Relaxed point defects in GaTa3KAg3O12 (P21/m)

Each is one defect in a periodic cell, named by the atoms that it adds and removes. Nearby atoms may have rearranged, and its site needn't be the most stable one. Unless it was free, the lattice is the bulk crystal's, which may come from another functional.

One O vacancy (Ag12Ga4K4O47Ta12, net moment 6 μB), relaxed in r2SCAN:
79
Lattice="-7.7429 0 -7.7395 7.7466 7.7997 -0.02 -15.4858 -15.5995 -15.479" pbc="T T T"
Ag -17.239 -9.754 -21.402
O -15.19 -8.049 -21.253
O -19.083 -13.65 -19.692
O -17.435 -11.346 -19.622
Ta -19.345 -11.727 -19.366
Ta -15.471 -7.803 -19.352
O -13.53 -7.43 -19.077
O -15.156 -9.78 -19.022
O -15.842 -12.086 -17.488
K -17.35 -9.787 -17.367
Ag -13.566 -9.833 -17.4
O -11.249 -7.46 -17.436
Ag -9.618 -5.85 -17.377
O -11.249 -4.24 -17.436
O -15.077 -9.918 -15.867
O -11.884 -9.759 -15.852
O -13.5 -12.117 -15.824
O -13.558 -7.458 -15.759
Ga -15.404 -8.114 -15.556
Ga -15.487 -15.521 -15.489
Ga -15.487 -11.779 -15.489
Ta -11.591 -7.809 -15.47
Ta -11.591 -3.891 -15.47
O -9.709 -8.106 -15.232
O -9.709 -3.594 -15.232
O -11.337 -5.85 -15.117
O -8.116 -5.85 -15.14
Ag -13.629 -9.778 -13.674
Ag -9.496 -1.945 -13.663
K -13.616 -13.65 -13.613
O -11.92 -11.43 -13.554
Ag -9.604 -5.85 -13.61
O -7.467 -0.212 -13.605
O -11.952 -8.097 -13.535
O -7.448 -3.65 -13.514
O -11.266 -5.85 -12.008
O -8.073 -5.85 -11.928
O -9.687 -8.16 -11.843
O -9.687 -3.54 -11.843
Ta -11.587 -7.802 -11.606
Ta -11.587 -3.897 -11.606
Ta -7.728 -3.896 -11.613
O -5.787 -4.269 -11.337
O -4.2 -1.955 -11.254
O -7.413 -1.92 -11.283
O -5.796 0.406 -11.332
O -7.987 -7.553 -9.661
O -7.987 -4.147 -9.661
Ag -5.823 -1.867 -9.66
O -3.54 0.283 -9.714
O -3.54 3.617 -9.714
Ag -5.93 -5.85 -9.579
K -9.607 -1.913 -9.627
Ag -1.756 1.95 -9.436
O -4.141 -1.94 -8.112
O -7.334 -1.781 -8.127
O -5.757 0.417 -8.085
O -5.815 -4.242 -8.019
Ga -7.661 -3.586 -7.816
Ta -3.829 0.019 -7.755
Ta -3.829 3.881 -7.755
O -1.884 -0.216 -7.539
O -1.884 4.116 -7.539
O -3.588 1.95 -7.43
Ag -1.67 1.95 -6.095
K -5.856 -5.85 -5.887
Ag -5.886 -1.922 -5.934
O 0.276 4.112 -5.866
O -4.209 -3.603 -5.796
O -4.177 -0.27 -5.815
O -0.285 1.95 -4.29
O -1.949 -0.354 -4.143
Ta -3.859 0.028 -3.887
Ta -0.006 0.021 -3.93
Ta -0.006 3.879 -3.93
O 1.947 3.494 -3.592
O 3.543 5.855 -3.514
O -0.356 0.386 -2.009
Ag 1.878 1.95 -1.893
